Relaxed structures: P63mc MgTe(10-10) on P63mc CdSe(11-20)

3 cells of MgTe(10-10) on 2 of CdSe(11-20), with [0001] along [1-100]; the film is strained by +3.2% and +0.8% in the plane and −2.0% along its normal. The learned potential PET-MAD placed the film on the substrate, for up to three pairs of terminations. DFT then relaxed up to 6 Å on each side of the interface, with the rest of the substrate held and the rest of the film rigid, and the same atoms of each slab alone.

The interface (44 Cd, 30 Mg, 44 Se and 30 Te atoms), relaxed in r2SCAN+rVV10:
148
Lattice="0 7.4971 0 -14.0974 0 0 0 0 56" pbc="T T F"
Se -13.358 2.359 7.593
Se -6.309 2.359 7.593
Se -9.834 5.131 7.593
Se -2.785 5.131 7.593
Cd -10.956 2.926 8.29
Cd -3.907 2.926 8.29
Cd -7.429 4.565 8.288
Cd -0.38 4.565 8.288
Cd -7.071 1.241 9.835
Cd -0.022 1.241 9.835
Cd -10.598 6.252 9.834
Cd -3.549 6.252 9.834
Se -9.749 1.275 9.929
Se -2.7 1.275 9.929
Se -13.274 6.218 9.928
Se -6.225 6.218 9.928
Se -13.26 2.482 12.042
Se -6.212 2.482 12.042
Se -9.737 5.013 12.043
Se -2.688 5.013 12.043
Cd -10.605 2.511 12.109
Cd -3.556 2.511 12.109
Cd -7.08 4.984 12.11
Cd -0.031 4.984 12.11
Se -9.703 1.25 14.229
Cd -7.05 1.25 14.229
Se -2.654 1.25 14.229
Cd -0.002 1.25 14.229
Se -13.227 6.248 14.229
Cd -10.575 6.248 14.229
Se -6.179 6.248 14.229
Cd -3.526 6.248 14.229
Se -13.227 2.499 16.394
Cd -10.575 2.499 16.394
Se -6.179 2.499 16.394
Cd -3.526 2.499 16.394
Se -9.703 4.998 16.394
Cd -7.05 4.998 16.394
Se -2.654 4.998 16.394
Cd -0.002 4.998 16.394
Se -9.703 1.25 18.558
Cd -7.05 1.25 18.558
Se -2.654 1.25 18.558
Cd -0.002 1.25 18.558
Se -13.227 6.248 18.558
Cd -10.575 6.248 18.558
Se -6.179 6.248 18.558
Cd -3.526 6.248 18.558
Se -13.227 2.499 20.722
Cd -10.575 2.499 20.722
Se -6.179 2.499 20.722
Cd -3.526 2.499 20.722
Se -9.703 4.998 20.722
Cd -7.05 4.998 20.722
Se -2.654 4.998 20.722
Cd -0.002 4.998 20.722
Se -9.703 1.25 22.886
Cd -7.05 1.25 22.886
Se -2.654 1.25 22.886
Cd -0.002 1.25 22.886
Se -13.227 6.248 22.886
Cd -10.575 6.248 22.886
Se -6.179 6.248 22.886
Cd -3.526 6.248 22.886
Cd -10.61 2.457 25.044
Se -13.246 2.595 24.992
Se -6.202 2.559 25.026
Cd -3.553 2.562 24.967
Cd -7.141 5.033 25.034
Se -9.777 4.958 25.102
Se -2.665 5.043 25.066
Cd -0.008 5.095 25.106
Se -2.613 1.202 27.043
Se -9.751 1.005 27.099
Cd -14.074 1.448 27.218
Cd -7.139 1.371 27.206
Cd -3.676 6.278 27.204
Se -6.304 6.373 27.15
Se -13.143 6.453 27.165
Cd -10.537 5.939 27.485
Cd -3.666 2.908 28.614
Cd -10.747 2.184 29.171
Se -6.175 2.783 29.226
Se -13.345 2.887 29.277
Cd -0.208 5.44 29.264
Se -2.813 5.16 29.375
Cd -7.04 5.29 29.467
Se -9.675 4.626 29.627
Te -5.571 6.969 31.4
Te -10.158 0.38 31.518
Mg -0.438 2.417 31.539
Te -0.641 7.143 31.563
Mg -5.577 2.268 31.662
Mg -10.031 3.155 31.981
Mg -3.105 6.035 32.543
Te -3.023 3.196 32.628
Mg -7.896 6.613 32.831
Mg -12.353 6.641 32.85
Te -7.584 3.749 33.015
Te -12.509 3.812 32.973
Te -3.087 7.13 35.279
Mg -3.064 2.473 35.376
Mg -12.469 2.637 35.489
Mg -7.771 2.605 35.531
Te -12.456 7.347 35.53
Te -7.788 7.319 35.502
Te -10.12 3.53 36.659
Te -5.421 3.53 36.659
Te -0.722 3.53 36.659
Mg -10.12 6.34 36.696
Mg -5.421 6.34 36.696
Mg -0.722 6.34 36.696
Mg -10.12 2.591 39.286
Mg -5.421 2.591 39.286
Mg -0.722 2.591 39.286
Te -10.12 7.277 39.325
Te -5.421 7.277 39.325
Te -0.722 7.277 39.325
Te -12.469 3.53 40.525
Te -7.77 3.53 40.525
Te -3.071 3.53 40.525
Mg -12.469 6.34 40.562
Mg -7.77 6.34 40.562
Mg -3.071 6.34 40.562
Mg -12.469 2.591 43.152
Mg -7.77 2.591 43.152
Mg -3.071 2.591 43.152
Te -12.469 7.277 43.191
Te -7.77 7.277 43.191
Te -3.071 7.277 43.191
Te -10.12 3.508 44.395
Te -5.421 3.508 44.395
Te -0.721 3.508 44.395
Mg -10.122 6.311 44.369
Mg -5.423 6.311 44.369
Mg -0.723 6.311 44.369
Te -10.118 7.21 47.041
Te -5.419 7.21 47.041
Te -0.72 7.21 47.041
Mg -10.121 2.607 47.09
Mg -5.422 2.607 47.09
Mg -0.723 2.607 47.09
Mg -12.469 5.854 47.642
Mg -7.77 5.854 47.642
Mg -3.071 5.854 47.642
Te -12.472 3.307 48.424
Te -7.773 3.307 48.424
Te -3.074 3.307 48.424

The strained slab of P63mc MgTe(10-10) alone (30 Mg and 30 Te atoms), relaxed in r2SCAN+rVV10:
60
Lattice="0 7.4971 0 -14.0974 0 0 0 0 30.24" pbc="T T F"
Te -10.126 7.043 6.617
Te -5.426 7.041 6.618
Te -0.725 7.043 6.618
Mg -10.122 2.087 7.422
Mg -5.423 2.085 7.423
Mg -0.727 2.086 7.423
Mg -12.474 6.342 7.946
Mg -7.775 6.343 7.946
Mg -3.075 6.344 7.948
Te -12.471 3.45 8.008
Te -7.772 3.452 8.01
Te -3.075 3.453 8.009
Te -12.472 7.239 10.649
Te -7.773 7.238 10.648
Mg -12.475 2.548 10.676
Mg -7.774 2.549 10.677
Mg -3.076 2.548 10.676
Te -3.074 7.24 10.65
Te -10.122 3.521 11.858
Te -5.423 3.521 11.858
Te -0.724 3.521 11.858
Mg -10.122 6.332 11.895
Mg -5.423 6.332 11.895
Mg -0.724 6.332 11.895
Mg -10.122 2.583 14.485
Mg -5.423 2.583 14.485
Mg -0.724 2.583 14.485
Te -10.123 7.269 14.524
Te -5.423 7.269 14.524
Te -0.724 7.269 14.524
Te -12.472 3.521 15.724
Te -7.773 3.521 15.724
Te -3.074 3.521 15.724
Mg -12.472 6.332 15.761
Mg -7.773 6.332 15.761
Mg -3.074 6.332 15.761
Mg -12.472 2.583 18.351
Mg -7.773 2.583 18.351
Mg -3.074 2.583 18.351
Te -12.472 7.269 18.39
Te -7.773 7.269 18.39
Te -3.074 7.269 18.39
Te -10.122 3.5 19.594
Te -5.423 3.5 19.594
Te -0.724 3.5 19.594
Mg -10.124 6.302 19.568
Mg -5.425 6.302 19.568
Mg -0.726 6.302 19.568
Te -10.121 7.202 22.24
Te -5.422 7.202 22.24
Te -0.723 7.202 22.24
Mg -10.124 2.598 22.29
Mg -5.425 2.598 22.29
Mg -0.726 2.598 22.29
Mg -12.472 5.846 22.841
Mg -7.772 5.846 22.841
Mg -3.073 5.846 22.841
Te -12.475 3.298 23.623
Te -7.776 3.298 23.623
Te -3.076 3.298 23.623
